Relaxed crystal structures

CsAuF4 (I4/mcm), relaxed in r2SCAN+rVV10:
{"group": "I4/mcm", "cell": {"a": 6.191, "c": 12.8}, "sites": [["Cs", "4a", 0, 0, 0.25], ["Au", "4d", 0, 0.5, 0], ["F", "16l", 0.1567, 0.6567, 0.106]]}

CsAuF4 (Immm), relaxed in r2SCAN+rVV10:
{"group": "Immm", "cell": {"a": 5.229, "b": 6.522, "c": 12.652}, "sites": [["Cs", "4i", 0, 0, 0.2156], ["Au", "2b", 0, 0.5, 0.5], ["Au", "2d", 0.5, 0, 0.5], ["F", "4g", 0, 0.2047, 0], ["F", "4j", 0.5, 0, 0.347], ["F", "8l", 0, 0.2942, 0.3899]]}

TlBF4 (I41/amd), relaxed in r2SCAN+rVV10:
{"group": "I4_1/amd", "origin": 2, "cell": {"a": 5.132, "c": 13.252}, "sites": [["Tl", "4a", 0, 0.75, 0.125], ["B", "4b", 0, 0.25, 0.375], ["F", "16h", 0, 0.0259, 0.3145]]}

TlSbF4 (Cmc21), relaxed in r2SCAN+rVV10:
{"group": "Cmc2_1", "cell": {"a": 4.285, "b": 17.828, "c": 6.214}, "sites": [["Tl", "4a", 0, 0.8262, 0.45], ["Sb", "4a", 0, 0.3973, -0.0422], ["F", "4a", 0, 0.309, 0.1484], ["F", "4a", 0, 0.3047, 0.7425], ["F", "4a", 0, 0.4445, 0.252], ["F", "4a", 0, 0.8783, -0.0065]]}

TlBF4 (C2/c), relaxed in r2SCAN+rVV10:
{"group": "C2/c", "cell": {"a": 7.336, "b": 7.177, "c": 7.442, "beta": 118.59}, "sites": [["Tl", "4e", 0, 0.1447, 0.25], ["B", "4e", 0, 0.6487, 0.25], ["F", "8f", 0.0867, 0.2362, 0.6573], ["F", "8f", 0.1558, 0.463, 0.8974]]}
